Relaxed structures: F-43m ZnSe(100) on Pbam Bi2Al4O9(001)

4 cells of ZnSe(100) on 1 of Bi2Al4O9(001), with [01-1] along [100]; the film is strained by +1.5% and −3.6% in the plane and +1.3% along its normal. The learned potential PET-MAD placed the film on the substrate, for up to three pairs of terminations. DFT then relaxed up to 6 Å on each side of the interface, with the rest of the substrate held and the rest of the film rigid, and the same atoms of each slab alone.

The interface (32 Al, 16 Bi, 72 O, 28 Se and 28 Zn atoms), relaxed in r2SCAN+rVV10:
176
Lattice="7.6954 0 0 0 8.1016 0 0 0 56" pbc="T T F"
O 4.895 3.66 6.697
O 6.647 7.711 6.697
Bi 4.872 1.595 6.818
Bi 6.675 5.645 6.822
O 6.567 1.714 8.119
O 3.259 2.251 8.086
O 4.977 5.763 8.119
O 0.592 6.307 8.085
Al 7.449 0.026 8.26
Al 4.092 4.074 8.259
O 1 0.72 9.391
O 2.845 4.769 9.389
Al 2.677 1.298 9.48
Al 1.171 5.353 9.479
Al 6.632 2.748 9.586
Al 4.911 6.797 9.587
O 5.025 3.432 9.655
O 0.109 4.003 9.724
O 6.516 7.486 9.655
O 3.732 8.045 9.729
Al 0.004 0.007 10.916
O 2.818 2.42 10.882
Al 3.842 4.057 10.916
O 1.028 6.472 10.883
O 6.767 1.679 10.996
O 4.777 5.726 10.995
O 1.102 0.554 12.371
Bi 5.132 1.337 12.371
Bi 1.285 2.713 12.371
O 4.949 3.496 12.371
O 2.746 4.605 12.371
Bi 6.411 5.388 12.371
Bi 2.563 6.764 12.371
O 6.594 7.547 12.371
Al 0 0 13.848
O 6.722 1.67 13.792
O 2.874 2.381 13.792
Al 3.848 4.051 13.848
O 4.821 5.721 13.792
O 0.974 6.432 13.792
O 3.848 0 15.209
O 1.058 0.706 15.209
Al 2.703 1.313 15.209
Al 6.551 2.737 15.209
O 4.905 3.345 15.209
O 0 4.051 15.209
O 2.79 4.757 15.209
Al 1.145 5.364 15.209
Al 4.992 6.788 15.209
O 6.638 7.396 15.209
Al 0 0 16.57
O 6.722 1.67 16.626
O 2.874 2.381 16.626
Al 3.848 4.051 16.57
O 4.821 5.721 16.626
O 0.974 6.432 16.626
O 1.102 0.554 18.047
Bi 5.132 1.337 18.047
Bi 1.285 2.713 18.047
O 4.949 3.496 18.047
O 2.746 4.605 18.047
Bi 6.411 5.388 18.047
Bi 2.563 6.764 18.047
O 6.594 7.547 18.047
Al 0 0 19.525
O 6.722 1.67 19.468
O 2.874 2.381 19.468
Al 3.848 4.051 19.525
O 4.821 5.721 19.468
O 0.974 6.432 19.468
O 3.848 0 20.886
O 1.058 0.706 20.886
Al 2.703 1.313 20.886
Al 6.551 2.737 20.886
O 4.905 3.345 20.886
O 0 4.051 20.886
O 2.79 4.757 20.886
Al 1.145 5.364 20.886
Al 4.992 6.788 20.886
O 6.638 7.396 20.886
Al 0 0 22.247
Al 3.848 4.051 22.247
O 6.722 1.67 22.303
O 2.874 2.381 22.303
O 4.821 5.721 22.303
O 0.974 6.432 22.303
O 1.094 0.549 23.711
Bi 5.122 1.323 23.708
O 4.966 3.488 23.733
O 2.755 4.6 23.712
Bi 6.421 5.374 23.707
Bi 2.535 6.748 23.75
O 6.575 7.538 23.732
Bi 1.313 2.698 23.75
O 2.941 2.353 25.116
O 0.908 6.405 25.117
O 6.661 1.628 25.189
Al 3.861 4.046 25.182
O 4.882 5.679 25.187
Al 7.682 8.097 25.18
O 1.164 0.655 26.457
O 7.642 4.03 26.516
O 2.684 4.706 26.459
O 3.901 8.081 26.517
Al 2.794 1.313 26.562
Al 6.504 2.711 26.61
Al 1.054 5.363 26.562
Al 5.039 6.763 26.608
O 4.855 3.337 26.661
O 6.688 7.389 26.66
Al 3.65 4.046 27.833
Al 0.198 8.098 27.832
O 6.974 1.709 28.001
O 2.757 2.383 27.991
O 4.569 5.76 27.999
O 1.091 6.434 27.991
Bi 0.88 2.668 29.137
Bi 2.968 6.717 29.137
O 0.984 0.507 29.417
O 2.865 4.556 29.419
Zn 0.259 0.068 31.198
Zn 3.602 4.117 31.197
Se 3.797 1.891 31.806
Se 0.071 5.942 31.807
Se 7.65 2.243 32.022
Se 3.914 6.292 32.019
Zn 1.967 2.097 33.425
Zn 5.63 2.098 33.408
Zn 1.902 6.148 33.424
Zn 5.932 6.148 33.408
Se 1.926 0.071 34.809
Se 5.794 0.074 34.791
Se 1.942 4.122 34.809
Se 5.77 4.124 34.791
Zn 0.007 0.083 36.286
Zn 3.865 0.065 36.271
Zn 0.004 4.116 36.271
Zn 3.861 4.134 36.286
Se 0.01 2.1 37.656
Se 3.858 2.1 37.656
Se 0.01 6.151 37.656
Se 3.858 6.151 37.656
Zn 1.934 2.1 39.132
Zn 5.782 2.1 39.132
Zn 1.934 6.151 39.132
Zn 5.782 6.151 39.132
Se 1.934 0.074 40.514
Se 5.782 0.074 40.514
Se 1.934 4.125 40.514
Se 5.782 4.125 40.514
Zn 0.01 0.074 41.99
Zn 3.858 0.074 41.99
Zn 0.01 4.125 41.99
Zn 3.858 4.125 41.99
Se 0.01 2.1 43.372
Se 3.858 2.1 43.372
Se 0.01 6.151 43.372
Se 3.858 6.151 43.372
Zn 1.934 2.1 44.848
Zn 5.782 2.1 44.848
Zn 1.934 6.151 44.848
Zn 5.782 6.151 44.848
Se 1.93 0.059 46.226
Se 5.778 0.09 46.225
Se 1.93 4.141 46.225
Se 5.777 4.11 46.226
Zn 0.005 0.076 47.716
Zn 3.854 0.076 47.717
Zn 0.007 4.127 47.717
Zn 3.853 4.127 47.716
Se 0.294 2.1 49.154
Se 3.557 2.102 49.152
Se 4.142 6.151 49.154
Se 7.405 6.152 49.152
Zn 5.773 2.104 49.307
Zn 1.925 6.155 49.307

The strained slab of F-43m ZnSe(100) alone (28 Se and 28 Zn atoms), relaxed in r2SCAN+rVV10:
56
Lattice="7.6954 0 0 0 8.1016 0 0 0 30.72" pbc="T T F"
Zn 0.009 0.083 6.58
Zn 3.857 4.134 6.58
Se 3.858 1.882 6.693
Se 0.01 2.334 6.694
Se 0.01 5.933 6.693
Se 3.857 6.385 6.693
Zn 1.933 2.107 8.216
Zn 5.781 2.107 8.216
Zn 1.934 6.158 8.216
Zn 5.781 6.158 8.216
Se 1.922 0.082 9.62
Se 5.793 0.082 9.619
Se 1.945 4.133 9.619
Se 5.77 4.133 9.62
Zn 0.01 0.082 11.105
Zn 3.858 0.082 11.088
Zn 0.01 4.133 11.088
Zn 3.857 4.133 11.105
Se 0.009 2.107 12.473
Se 3.857 2.107 12.473
Se 0.009 6.158 12.473
Se 3.857 6.158 12.473
Zn 1.933 2.107 13.95
Zn 5.781 2.107 13.95
Zn 1.933 6.158 13.95
Zn 5.781 6.158 13.95
Se 1.933 0.082 15.331
Se 5.781 0.082 15.331
Se 1.933 4.133 15.331
Se 5.781 4.133 15.331
Zn 0.009 0.082 16.808
Zn 3.857 0.082 16.808
Zn 0.009 4.133 16.808
Zn 3.857 4.133 16.808
Se 0.009 2.107 18.189
Se 3.857 2.107 18.189
Se 0.009 6.158 18.189
Se 3.857 6.158 18.189
Zn 1.933 2.107 19.666
Zn 5.781 2.107 19.666
Zn 1.933 6.158 19.666
Zn 5.781 6.158 19.666
Se 1.929 0.066 21.044
Se 5.777 0.097 21.043
Se 1.929 4.148 21.043
Se 5.776 4.117 21.044
Zn 0.004 0.084 22.533
Zn 3.853 0.084 22.534
Zn 0.006 4.134 22.534
Zn 3.852 4.135 22.533
Se 0.293 2.108 23.971
Se 3.556 2.109 23.97
Se 4.141 6.158 23.971
Se 7.404 6.16 23.97
Zn 5.772 2.111 24.124
Zn 1.924 6.162 24.124

The interface (32 Al, 16 Bi, 72 O, 28 Se and 28 Zn atoms), relaxed in r2SCAN+rVV10:
176
Lattice="7.6954 0 0 0 8.1016 0 0 0 57.6" pbc="T T F"
O 4.895 3.66 6.524
O 6.647 7.711 6.524
Bi 4.872 1.595 6.645
Bi 6.675 5.645 6.649
O 6.567 1.714 7.946
O 3.259 2.251 7.913
O 4.977 5.763 7.946
O 0.592 6.307 7.912
Al 7.449 0.026 8.087
Al 4.092 4.074 8.086
O 1 0.72 9.218
O 2.845 4.769 9.217
Al 2.677 1.298 9.307
Al 1.171 5.353 9.306
Al 6.632 2.748 9.414
Al 4.911 6.797 9.414
O 5.025 3.432 9.482
O 6.516 7.486 9.482
O 0.109 4.003 9.551
O 3.732 8.045 9.556
Al 0.004 0.007 10.743
O 2.818 2.42 10.71
Al 3.842 4.057 10.743
O 1.028 6.472 10.711
O 6.767 1.679 10.823
O 4.777 5.726 10.822
O 1.102 0.554 12.198
Bi 5.132 1.337 12.198
Bi 1.285 2.713 12.198
O 4.949 3.496 12.198
O 2.746 4.605 12.198
Bi 6.411 5.388 12.198
Bi 2.563 6.764 12.198
O 6.594 7.547 12.198
O 6.722 1.67 13.619
O 2.874 2.381 13.619
O 4.821 5.721 13.619
O 0.974 6.432 13.619
Al 0 0 13.675
Al 3.848 4.051 13.675
O 3.848 0 15.036
O 1.058 0.706 15.036
Al 2.703 1.313 15.036
Al 6.551 2.737 15.036
O 4.905 3.345 15.036
O 0 4.051 15.036
O 2.79 4.757 15.036
Al 1.145 5.364 15.036
Al 4.992 6.788 15.036
O 6.638 7.396 15.036
Al 0 0 16.397
Al 3.848 4.051 16.397
O 6.722 1.67 16.454
O 2.874 2.381 16.454
O 4.821 5.721 16.454
O 0.974 6.432 16.454
O 1.102 0.554 17.875
Bi 5.132 1.337 17.875
Bi 1.285 2.713 17.875
O 4.949 3.496 17.875
O 2.746 4.605 17.875
Bi 6.411 5.388 17.875
Bi 2.563 6.764 17.875
O 6.594 7.547 17.875
O 6.722 1.67 19.295
O 2.874 2.381 19.295
O 4.821 5.721 19.295
O 0.974 6.432 19.295
Al 0 0 19.352
Al 3.848 4.051 19.352
O 3.848 0 20.713
O 1.058 0.706 20.713
Al 2.703 1.313 20.713
Al 6.551 2.737 20.713
O 4.905 3.345 20.713
O 0 4.051 20.713
O 2.79 4.757 20.713
Al 1.145 5.364 20.713
Al 4.992 6.788 20.713
O 6.638 7.396 20.713
Al 0 0 22.074
O 6.722 1.67 22.13
O 2.874 2.381 22.13
Al 3.848 4.051 22.074
O 4.821 5.721 22.13
O 0.974 6.432 22.13
O 1.079 0.556 23.534
Bi 5.119 1.328 23.524
Bi 1.317 2.698 23.595
O 4.959 3.491 23.587
O 2.758 4.596 23.559
Bi 6.41 5.371 23.579
Bi 2.53 6.747 23.562
O 6.565 7.544 23.559
O 0.896 6.422 24.909
Al 7.657 0.004 25.006
O 6.61 1.616 25.048
O 2.959 2.318 24.963
Al 3.86 4.033 25.062
O 4.851 5.699 25.053
O 7.566 4.087 26.111
O 1.129 0.665 26.266
O 2.671 4.678 26.309
Al 1.049 5.337 26.311
Al 2.745 1.327 26.43
Al 6.498 2.752 26.448
Al 5.008 6.745 26.505
O 6.64 7.409 26.506
O 4.82 3.312 26.573
O 3.798 8.038 26.634
O 1.129 6.447 27.68
Al 0.186 8.067 27.656
O 7.07 1.793 27.847
O 2.62 2.461 27.812
Al 3.603 4.072 27.765
O 4.527 5.716 27.864
Bi 2.909 6.817 28.86
Bi 0.928 2.441 29.149
O 0.99 0.35 29.239
O 2.811 4.628 29.41
Se 7.291 5.298 30.007
Se 4.313 1.344 30.164
Zn 1.718 4.835 31.043
Zn 2.652 0.959 31.802
Zn 6.185 4.91 31.935
Zn 5.65 0.863 31.954
Se 2.106 6.948 32.84
Se 2.019 3.071 32.893
Se 5.936 2.934 33.231
Se 5.919 6.982 33.22
Zn 3.881 3.046 34.513
Zn 3.878 7.049 34.534
Zn 0.287 7.084 34.485
Zn 0.24 3.022 34.58
Se 0.171 0.976 35.908
Se 3.962 0.997 35.895
Se 3.973 5.037 35.917
Se 0.169 5.067 35.912
Zn 2.068 0.987 37.389
Zn 5.916 0.987 37.389
Zn 2.068 5.038 37.389
Zn 5.916 5.038 37.389
Se 2.068 3.013 38.77
Se 5.916 3.013 38.77
Se 2.068 7.063 38.77
Se 5.916 7.063 38.77
Zn 0.144 3.013 40.247
Zn 3.992 3.013 40.247
Zn 0.144 7.063 40.247
Zn 3.992 7.063 40.247
Se 0.144 0.987 41.628
Se 3.992 0.987 41.628
Se 0.144 5.038 41.628
Se 3.992 5.038 41.628
Zn 2.068 0.987 43.105
Zn 5.916 0.987 43.105
Zn 2.068 5.038 43.105
Zn 5.916 5.038 43.105
Se 2.068 3.013 44.486
Se 5.916 3.013 44.486
Se 2.068 7.063 44.486
Se 5.916 7.063 44.486
Zn 0.123 3.018 45.958
Zn 4.015 3.016 45.96
Zn 0.167 7.067 45.96
Zn 3.971 7.069 45.958
Se 0.14 0.992 47.355
Se 3.989 0.989 47.358
Se 0.141 5.04 47.358
Se 3.988 5.043 47.355
Zn 5.916 0.467 48.739
Zn 2.064 1.501 48.738
Zn 2.068 4.517 48.739
Zn 5.911 5.551 48.738
Se 2.055 3.007 50.458
Se 5.903 7.058 50.458

The strained slab of F-43m ZnSe(100) alone (28 Se and 28 Zn atoms), relaxed in r2SCAN+rVV10:
56
Lattice="7.6954 0 0 0 8.1016 0 0 0 33.6" pbc="T T F"
Se 3.855 1.094 6.545
Se 0.007 5.14 6.546
Zn 2.395 1.101 8.31
Zn 5.313 1.107 8.311
Zn 1.465 5.152 8.312
Zn 6.243 5.157 8.31
Se 1.931 3.126 9.62
Se 5.777 3.13 9.62
Se 1.929 7.177 9.619
Se 5.779 7.181 9.618
Zn 0.006 3.104 11.108
Zn 3.854 3.148 11.11
Zn 0.006 7.199 11.11
Zn 3.854 7.155 11.107
Se 0.006 1.102 12.493
Se 3.854 1.1 12.477
Se 0.006 5.152 12.477
Se 3.854 5.153 12.493
Zn 1.93 1.102 13.961
Zn 5.778 1.102 13.961
Zn 1.93 5.153 13.961
Zn 5.778 5.153 13.961
Se 1.93 3.127 15.342
Se 5.778 3.127 15.342
Se 1.93 7.178 15.342
Se 5.778 7.178 15.342
Zn 0.007 3.127 16.819
Zn 3.854 3.127 16.819
Zn 0.007 7.178 16.819
Zn 3.854 7.178 16.819
Se 0.007 1.102 18.2
Se 3.854 1.102 18.2
Se 0.007 5.152 18.2
Se 3.854 5.152 18.2
Zn 1.93 1.102 19.677
Zn 5.778 1.102 19.677
Zn 1.93 5.153 19.677
Zn 5.778 5.153 19.677
Se 1.93 3.127 21.058
Se 5.778 3.127 21.058
Se 1.93 7.178 21.058
Se 5.778 7.178 21.058
Zn 3.877 3.131 22.533
Zn 7.681 3.132 22.53
Zn 0.029 7.181 22.533
Zn 3.833 7.183 22.53
Se 0.003 1.106 23.927
Se 3.851 1.104 23.931
Se 0.003 5.155 23.931
Se 3.85 5.157 23.927
Zn 5.778 0.581 25.312
Zn 1.926 1.615 25.311
Zn 1.93 4.632 25.312
Zn 5.773 5.666 25.311
Se 1.917 3.121 27.03
Se 5.765 7.172 27.03
